Relaxed surfaces of Zn2WO4 (C2/c)

Miller indices refer to the conventional cell with roughly a = 7.9 Å, b = 10.9 Å, c = 4.8 Å, beta = 114.8°. A slab's termination, or an adsorbate's site, needn't be the most stable one. Unless it was free, the lattice is the bulk crystal's, which may come from another functional.

A (22-1) slab with OH added as an adsorbate (1 H, 25 O, 6 W and 12 Zn atoms, net moment 1 μB), relaxed in r2SCAN+U with the first 13 atoms held:
44
Lattice="6.7385 0 0 2.2613 9.2074 0 0 0 24.0163" pbc="T T F"
O 5.821 8.01 6.054
O 1.04 3.665 7.005
O 3.357 5.135 7.229
O 8.171 7.122 7.456
Zn 0.827 1.835 7.581
Zn 5.018 4.127 7.714
W 1.658 5.218 7.707
O 6.256 5.645 7.692
W 6.074 7.569 7.671
Zn 2.651 8.712 7.845
Zn 4.591 1.906 8.362
O 4.382 7.703 8.35
O 6.778 9.143 8.468
O 2.506 2.037 9.048
O 1.698 4.995 9.461
O 6.532 7.174 10.042
O 2.263 8.558 10.055
O 4.822 1.488 10.448
Zn 4.164 7.432 10.372
W 7.316 8.79 10.571
W 2.568 1.874 10.833
Zn 6.828 5.362 10.773
O 5.083 9.177 10.927
Zn 5.702 3.16 11.131
O 0.872 2.133 11.275
O 3.399 3.463 11.335
Zn 3.176 5.442 11.286
O 1.403 5.542 12.198
O 7.413 8.621 12.329
O 3.124 1.511 12.904
O 5.464 2.997 13.095
Zn 5.195 8.795 13.122
Zn 7.184 2.014 13.61
O 3.615 5.038 13.644
W 3.722 3.125 13.747
Zn 4.803 6.58 13.748
Zn 2.265 8.932 13.81
O 1.717 3.464 13.855
W 1.421 5.475 14.125
O 6.411 5.596 14.298
O 2.024 7.15 14.359
O 3.962 2.712 15.379
O 1.887 5.017 15.911
H 2.19 4.149 16.194

A (22-1) slab with O added as an adsorbate (25 O, 6 W and 12 Zn atoms), relaxed in r2SCAN+U with the first 13 atoms held:
43
Lattice="6.7385 0 0 2.2613 9.2074 0 0 0 24.0163" pbc="T T F"
O 5.821 8.01 6.054
O 1.04 3.665 7.005
O 3.357 5.135 7.229
O 8.171 7.122 7.456
Zn 0.827 1.835 7.581
Zn 5.018 4.127 7.714
W 1.658 5.218 7.707
O 6.256 5.645 7.692
W 6.074 7.569 7.671
Zn 2.651 8.712 7.845
Zn 4.591 1.906 8.362
O 4.382 7.703 8.35
O 6.778 9.143 8.468
O 2.542 2.052 9.007
O 1.68 4.997 9.453
O 6.471 7.217 10.042
O 2.285 8.48 10.114
O 4.879 1.486 10.422
Zn 4.219 7.475 10.385
W 7.332 8.809 10.57
W 2.544 1.934 10.801
O 2.798 0.036 10.887
Zn 6.876 5.473 10.868
O 0.849 2.261 11.167
Zn 5.675 3.159 11.218
O 3.475 3.474 11.257
Zn 3.223 5.433 11.459
O 1.472 5.631 12.15
O 7.335 8.65 12.327
O 3.084 1.544 12.851
Zn 5.2 8.805 13.019
O 5.433 3.006 13.148
O 3.619 5.017 13.696
Zn 4.799 6.575 13.721
Zn 7.129 2.077 13.761
W 3.663 3.098 13.81
O 1.7 3.494 13.839
Zn 2.328 8.967 13.886
W 1.473 5.513 14.324
O 6.435 5.751 14.269
O 2.215 7.188 14.341
O 3.923 2.588 15.398
O 1.746 5.079 15.954

A (22-1) slab with O2H added as an adsorbate (1 H, 26 O, 6 W and 12 Zn atoms, net moment 1 μB), relaxed in r2SCAN+U with the first 13 atoms held:
45
Lattice="6.7385 0 0 2.2613 9.2074 0 0 0 24.0163" pbc="T T F"
O 5.821 8.01 6.054
O 1.04 3.665 7.005
O 3.357 5.135 7.229
O 8.171 7.122 7.456
Zn 0.827 1.835 7.581
Zn 5.018 4.127 7.714
W 1.658 5.218 7.707
O 6.256 5.645 7.692
W 6.074 7.569 7.671
Zn 2.651 8.712 7.845
Zn 4.591 1.906 8.362
O 4.382 7.703 8.35
O 6.778 9.143 8.468
O 2.487 2.05 9.051
O 1.724 4.998 9.463
O 2.25 8.545 10.036
O 6.505 7.179 10.058
Zn 4.205 7.434 10.374
O 4.803 1.483 10.47
W 7.315 8.789 10.59
W 2.539 1.87 10.833
Zn 6.751 5.363 10.807
O 5.063 9.18 10.935
Zn 3.142 5.394 11.096
Zn 5.66 3.177 11.16
O 0.843 2.11 11.281
O 3.37 3.448 11.364
O 1.464 5.573 12.098
O 7.479 8.588 12.331
O 3.043 1.503 12.924
O 5.4 2.948 13.132
Zn 4.731 8.884 13.128
Zn 4.611 6.548 13.398
Zn 7.096 1.961 13.66
O 6.288 5.673 13.662
W 3.66 3.095 13.79
O 3.489 4.996 13.751
Zn 2.174 8.812 13.807
O 1.62 3.443 13.894
W 8.029 5.413 14.003
O 1.924 7.041 14.481
O 3.91 2.611 15.393
O 7.271 5.04 15.796
O 1.936 4.892 16.143
H 2.133 5.748 16.564

A (22-1) slab with O2H added as an adsorbate (1 H, 26 O, 6 W and 12 Zn atoms, net moment 1 μB), relaxed in r2SCAN+U with the first 13 atoms held:
45
Lattice="6.7385 0 0 2.2613 9.2074 0 0 0 24.0163" pbc="T T F"
O 5.821 8.01 6.054
O 1.04 3.665 7.005
O 3.357 5.135 7.229
O 8.171 7.122 7.456
Zn 0.827 1.835 7.581
Zn 5.018 4.127 7.714
W 1.658 5.218 7.707
O 6.256 5.645 7.692
W 6.074 7.569 7.671
Zn 2.651 8.712 7.845
Zn 4.591 1.906 8.362
O 4.382 7.703 8.35
O 6.778 9.143 8.468
O 2.492 2.009 9.071
O 1.693 4.986 9.455
O 6.549 7.177 10.032
O 2.272 8.563 10.065
O 4.824 1.483 10.444
Zn 4.146 7.453 10.366
W 7.32 8.787 10.573
Zn 6.812 5.356 10.736
W 2.574 1.85 10.854
O 5.101 9.156 10.968
Zn 5.753 3.14 11.088
O 0.882 2.107 11.314
O 3.381 3.443 11.339
Zn 3.279 5.442 11.353
O 1.389 5.573 12.179
O 7.414 8.638 12.336
O 3.157 1.51 12.955
O 5.515 3.021 13.043
Zn 5.335 8.732 13.209
O 3.697 5.052 13.467
Zn 7.215 2.076 13.659
W 3.787 3.136 13.723
Zn 2.306 9.006 13.827
O 1.766 3.515 13.946
W 1.513 5.505 14.058
Zn 4.797 6.592 14.133
O 2.113 7.192 14.229
O 6.556 5.574 14.528
O 4.136 2.805 15.352
O 2.434 5.214 15.81
O 3.637 5.983 16.037
H 4.141 5.328 16.543

A (22-1) slab with O2H added as an adsorbate (1 H, 26 O, 6 W and 12 Zn atoms, net moment 1 μB), relaxed in r2SCAN+U with the first 13 atoms held:
45
Lattice="6.7385 0 0 2.2613 9.2074 0 0 0 24.0163" pbc="T T F"
O 5.821 8.01 6.054
O 1.04 3.665 7.005
O 3.357 5.135 7.229
O 8.171 7.122 7.456
Zn 0.827 1.835 7.581
Zn 5.018 4.127 7.714
W 1.658 5.218 7.707
O 6.256 5.645 7.692
W 6.074 7.569 7.671
Zn 2.651 8.712 7.845
Zn 4.591 1.906 8.362
O 4.382 7.703 8.35
O 6.778 9.143 8.468
O 2.472 2.057 9.043
O 1.738 5.01 9.464
O 2.249 8.529 10.046
O 6.494 7.182 10.056
Zn 4.191 7.454 10.378
O 4.798 1.48 10.462
W 7.307 8.789 10.584
W 2.53 1.873 10.822
Zn 6.724 5.344 10.786
O 5.06 9.184 10.926
Zn 5.628 3.217 11.13
Zn 3.11 5.385 11.084
O 0.836 2.088 11.29
O 3.357 3.448 11.358
O 1.446 5.576 12.086
O 7.458 8.593 12.327
O 3.037 1.496 12.92
O 5.393 2.929 13.123
Zn 4.679 8.885 13.082
Zn 4.591 6.508 13.246
Zn 7.095 1.955 13.589
O 6.27 5.683 13.65
O 3.485 4.98 13.727
W 3.656 3.084 13.784
Zn 2.177 8.787 13.761
O 1.605 3.438 13.879
W 8.009 5.408 13.987
O 1.921 7.033 14.454
O 3.901 2.612 15.393
O 7.271 5.057 15.793
O 1.941 4.902 16.108
H 2.161 5.769 16.494

A (22-1) slab with O2H added as an adsorbate (1 H, 26 O, 6 W and 12 Zn atoms, net moment 1 μB), relaxed in r2SCAN+U with the first 13 atoms held:
45
Lattice="6.7385 0 0 2.2613 9.2074 0 0 0 24.0163" pbc="T T F"
O 5.821 8.01 6.054
O 1.04 3.665 7.005
O 3.357 5.135 7.229
O 8.171 7.122 7.456
Zn 0.827 1.835 7.581
Zn 5.018 4.127 7.714
W 1.658 5.218 7.707
O 6.256 5.645 7.692
W 6.074 7.569 7.671
Zn 2.651 8.712 7.845
Zn 4.591 1.906 8.362
O 4.382 7.703 8.35
O 6.778 9.143 8.468
O 2.498 2.011 9.071
O 1.691 4.985 9.456
O 6.55 7.177 10.033
O 2.272 8.566 10.061
O 4.827 1.484 10.443
Zn 4.149 7.451 10.366
W 7.322 8.788 10.573
Zn 6.822 5.361 10.736
W 2.578 1.852 10.854
O 5.103 9.16 10.967
Zn 5.756 3.136 11.086
O 0.886 2.116 11.307
O 3.391 3.445 11.341
Zn 3.286 5.446 11.35
O 1.389 5.579 12.185
O 7.418 8.642 12.336
O 3.155 1.515 12.958
O 5.524 3.02 13.039
Zn 5.342 8.738 13.22
O 3.703 5.056 13.464
Zn 7.228 2.08 13.661
W 3.795 3.144 13.716
Zn 2.3 9.014 13.826
O 1.77 3.522 13.945
W 1.519 5.512 14.061
Zn 4.79 6.601 14.153
O 2.131 7.198 14.231
O 6.563 5.585 14.533
O 4.149 2.827 15.348
O 2.436 5.215 15.817
O 3.665 5.944 16.042
H 4.178 5.242 16.474

A (22-1) slab (24 O, 6 W and 12 Zn atoms), relaxed in r2SCAN+U with the first 13 atoms held:
42
Lattice="6.7385 0 0 2.2613 9.2074 0 0 0 24.0163" pbc="T T F"
O 5.821 8.01 6.054
O 1.04 3.665 7.005
O 3.357 5.135 7.229
O 8.171 7.122 7.456
Zn 0.827 1.835 7.581
Zn 5.018 4.127 7.714
W 1.658 5.218 7.707
O 6.256 5.645 7.692
W 6.074 7.569 7.671
Zn 2.651 8.712 7.845
Zn 4.591 1.906 8.362
O 4.382 7.703 8.35
O 6.778 9.143 8.468
O 2.423 2.031 9.16
O 1.729 4.969 9.456
O 6.566 7.145 10.025
O 2.249 8.595 10.057
Zn 4.082 7.449 10.377
O 4.767 1.463 10.518
Zn 6.619 5.237 10.565
W 7.301 8.756 10.598
W 2.558 1.813 10.922
Zn 3.246 5.335 10.957
O 5.092 9.107 11
Zn 5.767 3.13 11.145
O 0.875 1.977 11.466
O 3.298 3.423 11.493
O 1.393 5.603 12.063
O 7.432 8.54 12.359
O 3.083 1.426 13.052
O 5.479 2.867 13.172
Zn 5.277 8.662 13.16
Zn 0.47 1.858 13.672
O 3.604 4.923 13.829
W 1.465 5.352 13.812
Zn 4.841 6.441 13.805
W 3.785 2.999 13.85
Zn 2.299 8.738 13.951
O 1.69 3.448 14.06
O 6.505 5.433 14.293
O 2.084 6.905 14.514
O 4.039 2.559 15.468

A (110) slab (16 O, 4 W and 8 Zn atoms), relaxed in r2SCAN+rVV10+U:
28
Lattice="4.7761 0 0 1.663 6.4708 0 0 0 26.9456" pbc="T T F"
Zn 3.991 5.831 7.811
O 1.083 0.717 8.208
O 3.799 2.166 9.332
Zn 5.14 4.488 9.259
W 0.429 1.114 9.829
O 1.404 3.026 9.884
O 6.05 6.036 10.239
O 3.716 4.453 10.814
O 1.934 0.949 11.016
W 2.87 2.897 11.097
O 4.301 1.838 11.736
Zn 4.645 6.05 11.981
O 1.99 3.229 12.617
Zn 0.649 1.647 13.349
Zn 5.79 4.824 13.597
O 4.449 3.242 14.329
Zn 1.794 0.421 14.965
O 2.139 4.632 15.21
W 3.569 3.574 15.849
O 4.505 5.522 15.929
O 2.723 2.017 16.132
O 0.389 0.434 16.706
O 5.035 3.444 17.062
W 6.01 5.357 17.117
O 2.64 4.305 17.613
Zn 1.299 1.983 17.687
O 5.356 5.754 18.738
Zn 2.449 0.64 19.135

A (13-1) slab (32 O, 8 W and 16 Zn atoms), relaxed in r2SCAN+rVV10+U:
56
Lattice="7.3006 0 0 -2.2273 8.8529 0 0 0 26.6914" pbc="T T F"
O 1.818 6.876 7.31
O 6.43 2.971 7.936
Zn 4.756 2.215 7.964
Zn 2.708 1.279 8.202
O -0.375 5.426 8.433
W 0.903 6.751 8.733
O -0.099 8.321 8.659
W 0.245 3.651 9.188
O 1.303 2.164 9.27
O 1.741 4.872 9.361
O 2.118 7.359 10.084
Zn 0.928 0.05 10.22
O 4.804 1.501 10.231
Zn 3.73 8.474 10.367
Zn 3.28 5.052 10.553
O -0.604 3.704 10.732
O -0.178 6.651 10.901
Zn 5.483 5.575 11.036
O 2.543 0.333 11.431
O 2.982 3.153 11.521
W 3.885 1.634 11.746
W 1.162 7.245 12.039
O 2.078 5.739 12.309
O 2.583 8.553 12.298
O 5.23 2.231 12.949
Zn -0.383 3.258 12.898
O 5.719 5.117 13.102
Zn 1.84 3.86 13.189
Zn 4.182 8.706 13.503
O 0.303 7.449 13.589
O 3.019 1.482 13.742
Zn 1.332 0.454 13.793
O 3.439 4.012 14.393
O 3.944 6.827 14.382
W 4.86 5.32 14.652
W 4.365 2.079 14.946
O 5.267 0.559 15.17
O 5.707 3.38 15.261
Zn 0.539 6.991 15.656
O -1.101 5.915 15.79
O 1.552 0.008 15.959
Zn 2.742 7.514 16.139
Zn 2.292 4.091 16.325
O 3.445 2.211 16.46
Zn 0.021 3.663 16.471
O 3.904 5.207 16.608
O 4.281 7.694 17.331
O -0.355 1.548 17.421
W 0.703 0.062 17.503
O 6.121 4.245 18.032
W 5.119 5.814 17.958
O -0.903 7.139 18.258
Zn 5.541 2.434 18.489
Zn 3.493 1.497 18.727
O 1.819 0.742 18.755
O 4.204 5.689 19.382

A (132) slab (56 O, 14 W and 28 Zn atoms), relaxed in r2SCAN+rVV10+U with the first 46 atoms held:
98
Lattice="9.1288 0 0 4.5406 12.1876 0 0 0 29.0436" pbc="T T F"
O 11.168 8.199 11.737
O 4.215 10.067 11.841
O 3.695 2.821 12.235
O 5.871 4.689 12.339
Zn 8.606 8.126 12.498
W 11.277 10.23 12.552
O 4.777 7.434 12.678
O 6.842 9.292 12.654
Zn 9.22 0.357 12.752
Zn 2.668 6.787 12.979
O 9.587 10.039 13.077
O 11.652 11.897 13.053
W 5.151 9.101 13.18
Zn 7.823 11.206 13.234
O 6.017 2.455 13.393
O 8.194 4.323 13.497
O 12.214 9.265 13.891
O 5.261 11.133 13.995
Zn 3.456 2.382 14.154
W 6.127 4.486 14.208
O 8.755 1.691 14.335
O 1.692 3.549 14.31
Zn 8.611 6.801 14.408
Zn 6.646 1.043 14.635
O 4.437 4.295 14.733
O 6.502 6.153 14.709
W 9.13 3.358 14.836
Zn 2.672 5.462 14.89
O 5.408 8.899 15.049
O 7.584 10.767 15.153
O 7.063 3.521 15.547
O 9.24 5.389 15.651
Zn 11.975 8.826 15.81
W 5.518 10.93 15.864
O 8.146 8.134 15.991
O 10.211 9.992 15.966
Zn 3.461 1.057 16.065
Zn 6.037 7.487 16.291
O 1.351 0.409 16.365
O 12.956 10.739 16.39
W 8.52 9.801 16.492
Zn 11.192 11.906 16.546
O 9.386 3.155 16.705
O 2.434 5.023 16.809
O 6.454 9.965 17.203
O 8.63 11.833 17.307
O 7.661 9.155 7.492
O 10.012 9.605 8.612
W 8.059 9.668 9.065
Zn 1.669 0.443 9.334
O 10.692 7.04 9.252
O 3.648 8.972 9.338
O 7.982 11.499 9.305
O 2.529 2.253 9.493
Zn 5.314 7.746 9.747
W 11.058 8.682 9.815
O 6.352 9.371 9.8
Zn 4.821 10.686 9.967
O 4.873 3.635 10.199
Zn 9.1 6.427 10.214
O 8.783 8.47 10.445
Zn 5.03 5.662 10.64
W 2.736 3.479 10.822
O 2.941 5.247 10.752
O 10.956 10.491 10.759
O 7.518 2.924 10.921
O 5.446 1.066 10.985
Zn 9.094 1.732 10.995
Zn 8.444 12.105 11.18
O 10.168 3.415 11.412
W 5.813 2.706 11.494
Zn 8.488 4.698 11.576
Zn 6.769 3.145 17.468
W 9.444 5.138 17.55
O 5.089 4.429 17.632
Zn 11.354 7.927 17.864
Zn 6.164 6.111 18.049
O 7.739 4.92 18.122
O 9.811 6.778 18.059
W 3.392 4.365 18.222
O 3.187 2.597 18.291
O 8.842 9.541 18.285
Zn 1.098 2.181 18.404
O 11.015 11.562 18.598
Zn 6.157 1.416 18.83
O 10.384 4.209 18.845
Zn 5.848 9.346 19.076
O 4.316 10.661 19.244
W 8.74 11.349 19.229
Zn 0.814 0.098 19.296
O 3.599 5.591 19.551
Zn 4.459 7.401 19.71
O 11.816 8.532 19.738
O 7.021 11.059 19.706
O 4.565 0.804 19.792
W 11.739 10.363 19.978
O 9.786 10.427 20.431
O 12.136 10.876 21.551

A (061) slab (56 O, 14 W and 28 Zn atoms), relaxed in r2SCAN+rVV10+U:
98
Lattice="7.8904 0 0 -2.0946 14.0676 0 0 0 28.2312" pbc="T T F"
O 1.914 1.789 7.209
O 7.103 2.387 7.45
Zn 3.542 1.502 8.206
W 0.548 1.674 8.328
O -0.286 11.858 8.266
O -1.909 13.931 8.406
Zn 5.513 2.476 8.658
O -0.041 5.812 9.046
O 5.103 6.309 9.252
O 2.33 0.542 9.628
O 0.979 2.984 9.619
Zn 4.398 13.511 9.617
W -0.435 12.819 9.669
Zn 1.609 4.892 9.851
O 6.131 3.781 9.98
Zn 2.716 12.035 9.985
O 6.965 1.393 10.062
W 6.474 5.639 10.118
Zn 3.421 6.218 10.389
O 5.718 9.614 10.729
O 0.883 12.081 10.701
O 5.986 12.545 10.694
O 2.992 10.249 10.886
Zn 2.837 1.712 11.225
W 7.452 2.701 11.326
O 6.791 6.961 11.433
O 0.032 4.544 11.504
Zn -0.449 8.811 11.646
O 3.996 7.652 11.691
O 4.988 5.271 11.831
W 4.354 9.517 11.81
Zn 4.22 3.436 11.92
Zn 1.097 10.471 12.015
O 0.917 1.881 12.148
O 3.712 13.622 12.356
O 6.138 2.586 12.516
O 3.116 0.164 12.607
Zn 5.592 12.724 12.759
Zn 0.719 5.751 12.92
O 4.743 10.919 13.017
W 5.357 6.66 13.074
O 5.779 8.511 13.24
O 1.998 11.64 13.342
O 2.969 9.229 13.513
W 2.389 13.491 13.505
Zn 1.249 0.266 13.627
Zn 2.092 7.482 13.57
O 3.803 3.547 14.011
O 6.709 5.912 13.971
O 4.006 6.52 14.22
O 1.1 4.155 14.261
Zn -1.33 9.801 14.604
O 4.84 0.838 14.718
Zn 5.717 2.585 14.661
W 3.326 10.644 14.726
O 3.716 12.495 14.889
O 2.03 1.557 14.991
W 2.452 3.407 15.157
O 0.972 13.216 15.215
Zn 7.09 4.316 15.311
Zn 0.123 11.411 15.472
O 4.693 9.903 15.624
O 1.671 7.481 15.715
O 2.002 10.513 15.876
O -0.998 8.187 16.083
Zn 4.617 13.663 16.216
Zn 3.589 6.631 16.311
W 3.455 0.55 16.421
O 2.821 4.797 16.4
O 3.814 2.415 16.54
Zn 0.368 1.257 16.585
O -0.113 5.524 16.727
O 1.018 3.106 16.799
W 0.357 7.366 16.905
Zn 4.972 8.355 17.006
O 2.723 13.886 17.345
O 2.091 0.453 17.503
O -0.271 11.59 17.538
O 4.831 12.054 17.53
Zn 4.388 3.849 17.842
W 1.335 4.429 18.113
O 0.844 8.675 18.169
Zn 2.998 12.1 18.246
O 1.678 6.286 18.251
Zn 6.2 5.176 18.38
O 6.83 7.083 18.612
O 5.479 9.526 18.604
Zn 1.316 10.624 18.614
W 6.149 11.316 18.562
O 2.706 3.759 18.979
O -0.04 4.255 19.185
Zn 2.296 7.592 19.573
O -0.267 10.204 19.825
W -0.629 8.394 19.903
Zn 4.267 8.565 20.025
O 6.001 12.277 19.965
O 0.706 7.68 20.781
O 5.895 8.278 21.022

A (041) slab (40 O, 10 W and 20 Zn atoms), relaxed in r2SCAN+rVV10+U:
70
Lattice="7.8904 0 0 -0.0813 10.2032 0 0 0 26.8701" pbc="T T F"
O 1.878 2.997 7.25
O 7.069 3.544 7.597
O 1.689 9.077 7.645
O 0.151 0.897 8.107
Zn 3.507 2.533 8.172
W 0.515 2.689 8.336
Zn 5.478 3.4 8.787
Zn 6.462 0.287 9.234
W 1.55 9.795 9.188
Zn 4.686 9 9.34
O 2.298 1.364 9.429
O 7.777 6.538 9.69
O 0.942 3.742 9.841
O 6.925 2.119 10.01
O 5.039 7.117 9.962
O 2.867 8.894 10.078
O 0.074 9.383 10.155
O 6.05 4.466 10.331
Zn 1.603 5.51 10.439
W 6.42 6.274 10.751
Zn 3.139 7.089 11.111
Zn 2.788 2.287 11.199
W 7.386 3.203 11.479
O -0.036 4.999 11.949
O 5.71 10.187 11.949
Zn 4.131 3.931 12.139
O 0.871 2.294 12.165
O 6.796 7.425 12.19
Zn 7.596 9.261 12.227
O 3.095 0.541 12.298
O 5.013 5.676 12.375
O 6.081 2.888 12.634
O 4.019 8.062 12.6
W 4.386 9.867 13.058
Zn 1.226 0.491 13.352
Zn 0.705 6.035 13.518
W 5.355 6.862 13.812
O 3.742 3.638 14.236
O 5.722 8.668 14.27
O 4.809 0.851 14.495
O 6.727 5.986 14.572
Zn 2.145 7.469 14.643
Zn 5.691 2.595 14.731
O 1.061 4.232 14.706
O 2.945 9.305 14.681
O 1.968 1.527 14.921
O 4.031 6.543 14.921
W 2.437 3.324 15.391
Zn 7.034 4.239 15.671
Zn 6.602 9.64 15.759
W 3.403 0.252 16.119
Zn 0.329 1.016 16.431
O 3.772 2.06 16.539
O 1.776 7.346 16.715
O 6.874 7.836 16.792
O 2.898 4.408 16.86
O 4.702 9.612 16.909
O 0.99 2.784 17.029
O 1.964 10.192 17.18
O 7.524 5.163 17.441
Zn 5.055 7.73 17.53
Zn 3.36 6.239 17.636
W 0.3 6.934 17.682
Zn 4.344 3.126 18.083
W 1.417 3.837 18.534
Zn 6.316 3.994 18.698
O 1.781 5.629 18.763
O 0.161 7.653 19.226
O 2.753 2.982 19.273
O 0.054 3.529 19.62

A (001) slab (24 O, 6 W and 12 Zn atoms), relaxed in r2SCAN+rVV10+U:
42
Lattice="6.6811 0 0 -2.0218 6.3679 0 0 0 28.0148" pbc="T T F"
O 2.513 3.258 7.364
Zn 3.249 4.983 7.586
Zn 6.111 0.659 8.333
O 2.872 0.215 8.369
O 4.758 2.123 8.368
W 3.006 1.995 8.586
O 0.812 1.811 8.987
Zn 1.709 5.681 9.999
O 2.815 2.636 10.297
O 0.515 4.22 10.321
W 0.581 2.504 10.744
O 5.565 2.129 11.103
O 1.153 0.517 11.2
Zn 5.153 0.083 11.717
Zn 3.807 3.009 12.012
O 1.292 2.611 12.506
O 3.473 0.967 12.675
W 1.766 0.49 12.938
O 6.307 0.319 13.302
O -0.134 5.11 13.284
Zn 4.627 4.193 13.835
Zn 1.125 3.669 14.179
O 1.467 1.175 14.712
O -0.795 2.751 14.731
W 6.008 1.004 15.077
O 4.301 0.527 15.34
O 4.46 5.25 15.509
Zn 1.945 4.853 16.003
Zn 2.621 1.41 16.298
O -0.06 0.977 16.815
O 0.187 5.733 16.911
W -1.51 5.358 17.271
O 5.237 3.642 17.693
O 2.937 5.225 17.717
Zn 4.043 2.18 18.016
O -1.741 6.051 19.028
W 2.746 5.866 19.429
O 4.901 1.278 19.646
O 0.994 5.739 19.646
Zn 1.663 0.835 19.682
Zn 2.503 2.879 20.428
O 3.239 4.604 20.651

A (011) slab (48 O, 12 W and 24 Zn atoms), relaxed in r2SCAN+rVV10+U with the first 38 atoms held:
84
Lattice="7.8904 0 0 -2.0133 11.621 0 0 0 28.4745" pbc="T T F"
W -0.503 4.371 11.639
O 0.849 3.22 11.762
O 1.056 10.864 11.792
Zn 1.754 7.046 11.883
O -0.157 8.166 12.109
O 6.034 3.455 12.347
Zn 4.123 4.575 12.572
O 4.821 0.757 12.664
O 5.028 8.401 12.694
W 6.38 7.25 12.817
Zn 4.693 10.49 12.833
O -0.131 5.565 13.066
O 2.063 1.053 13.399
Zn 3.116 7.748 13.631
W 1.429 10.989 13.648
O 5.001 5.86 13.801
O 2.781 9.838 13.771
Zn 5.699 2.043 13.893
O 3.788 3.162 14.118
O 0.076 10.073 14.356
Zn -1.835 11.193 14.582
O 1.082 3.397 14.703
O -1.137 7.375 14.673
W 2.435 2.246 14.826
Zn 0.747 5.487 14.843
O 3.814 0.562 15.076
O 3.995 7.67 15.408
Zn 7.062 2.745 15.641
W 5.374 5.986 15.658
O 1.056 0.857 15.811
O 6.727 4.834 15.781
Zn -0.259 8.66 15.902
O 5.72 9.78 16.128
O 4.021 5.069 16.366
Zn 2.11 6.189 16.591
O 2.808 2.372 16.683
O 3.014 10.015 16.713
W 4.367 8.864 16.836
O 6.776 4.637 7.144
O 1.428 5.265 7.87
O 3.391 9.393 7.857
W -0.271 5.267 8.476
Zn 3.04 5.731 8.625
O -1.067 6.874 8.737
Zn -1.168 8.71 9.377
O 2.002 10.965 9.508
W 3.279 9.321 9.561
Zn 4.93 6.379 9.745
O 6.949 4.087 9.783
O 4.844 8.366 9.882
O 2.075 8.115 10.04
O 5.92 1.43 10.091
Zn 0.029 10.473 10.154
Zn 7.556 0.246 10.493
O 3.173 1.805 10.596
O 0.87 5.614 10.619
W 4.509 0.65 10.792
O 4.001 10.614 10.938
Zn 2.455 4.556 11.048
O 5.994 6.028 11.378
Zn 1.442 1.333 11.526
Zn 4.435 0.281 16.949
O 5.76 7.207 17.096
Zn 1.409 8.679 17.427
O -0.137 2.621 17.537
W 1.369 0.964 17.682
O 2.994 7.622 17.856
O 0.691 11.43 17.879
Zn 6.212 1.369 17.982
Zn 3.835 2.762 18.32
O 7.847 0.184 18.384
O 1.789 5.121 18.435
O 6.91 4.869 18.593
Zn -1.067 6.856 18.73
O 4.806 9.148 18.691
W 0.585 3.915 18.913
O 1.862 2.27 18.967
Zn 5.032 4.525 19.097
O 4.931 6.361 19.738
Zn 0.824 7.504 19.849
W 4.135 7.968 19.998
O 0.472 3.842 20.617
O 2.435 7.971 20.604
O 4.979 8.599 21.33

A (111) slab (32 O, 8 W and 16 Zn atoms), relaxed in r2SCAN+rVV10+U:
56
Lattice="6.6811 0 0 0.833 9.0907 0 0 0 26.0267" pbc="T T F"
O 4.616 1.433 7.44
O 4.915 6.522 7.826
O 7.113 7.972 7.916
W 5.291 8.361 8.089
Zn 2.516 1.586 8.197
O 5.7 3.931 8.152
O 3.432 8.789 8.167
O 0.601 1.721 8.573
Zn 4.105 4.993 8.579
Zn 6.814 5.979 8.557
W 5.588 2.227 8.787
O 3.318 3.067 9.104
Zn 1.764 8.419 9.253
O 4.926 0.535 9.638
O 3.686 5.183 10.449
O 5.31 2.82 10.646
Zn 1.135 5.637 10.647
W 3.221 3.118 11.057
O 1.502 3.645 11.141
O 4.499 7.718 11.45
Zn 2.532 8.839 11.43
Zn 5.043 0.223 11.536
O 3.02 1.422 11.522
O 6.088 5.48 11.874
W 4.405 6.032 11.988
O 2.22 6.304 12.203
Zn 6.425 3.195 12.257
O 3.882 3.945 12.599
O 2.443 8.638 13.428
Zn 5.748 0.297 13.77
O 4.106 6.278 13.824
W 1.92 6.551 14.039
O 6.918 7.103 14.153
O 2.472 2.07 14.505
Zn 0.449 3.269 14.491
Zn 3.794 3.744 14.597
O 1.826 4.865 14.577
O 4.823 8.938 14.886
W 2.272 0.374 14.97
O 0.183 0.672 15.38
Zn 5.19 6.945 15.379
O 2.64 7.399 15.578
O 0.567 2.957 16.389
Zn 4.561 4.163 16.774
O 2.174 0.425 16.923
W 6.585 1.265 17.24
Zn 2.221 7.589 17.448
O 4.891 1.771 17.453
Zn 6.193 6.604 17.47
Zn 2.977 1.906 17.83
O 2.894 3.793 17.86
W 1.034 4.222 17.938
O 7.306 8.652 17.875
O 5.894 4.61 18.111
O 1.41 6.06 18.201
O 0.876 2.059 18.587

A (021) slab (32 O, 8 W and 16 Zn atoms), relaxed in r2SCAN+rVV10+U:
56
Lattice="7.1807 0 0 -2.1229 7.5995 0 0 0 28.6406" pbc="T T F"
O 3.545 1.444 7.366
O 0.171 2.221 8.379
O 4.839 3.434 8.519
O 0.018 5.012 8.93
Zn 1.797 5.981 8.955
Zn 6.904 0.372 9.091
W 3.69 1.654 9.055
W -0.683 3.408 9.355
Zn 3.649 4.805 9.493
O 3.063 0.018 9.615
O 2.558 2.827 9.812
O 5.391 1.442 9.957
Zn -0.836 6.643 10.055
O 5.126 4.442 10.767
O 0.007 3.134 11.093
Zn 1.871 2.833 11.794
O 2.352 4.903 11.83
O -0.238 5.935 11.779
Zn 5.957 0.906 11.88
O 4.135 0.007 12.338
W 5.832 4.216 12.5
W 1.371 6.002 12.792
O 5.168 2.602 12.89
Zn -1.812 7.474 13.287
Zn 3.233 1.746 13.354
O 0.246 4.263 13.521
O 4.813 5.313 13.456
O -0.056 7.098 14.107
O 2.074 5.839 14.534
O 3.896 1.075 15.12
O 6.509 0.024 15.185
Zn 0.908 3.591 15.286
Zn 3.831 5.463 15.354
O 6.154 2.736 15.75
W 0.647 6.935 15.848
W 5.49 1.122 16.141
O 0.007 5.33 16.303
O 1.79 0.434 16.81
Zn 2.271 2.505 16.846
Zn 5.365 4.431 16.761
O 2.257 7.002 16.862
O 4.134 2.203 17.548
O 6.196 0.896 17.873
Zn 2.854 6.294 18.585
O 5.931 3.896 18.683
O 1.583 2.51 18.829
O 1.079 5.319 19.025
Zn 0.492 0.533 19.148
W 4.825 1.929 19.285
Zn 4.418 4.966 19.549
W 0.451 3.684 19.585
O 4.123 0.325 19.71
Zn 0.221 6.956 19.685
O 6.483 1.904 20.122
O 3.97 3.116 20.262
O 0.597 3.894 21.274
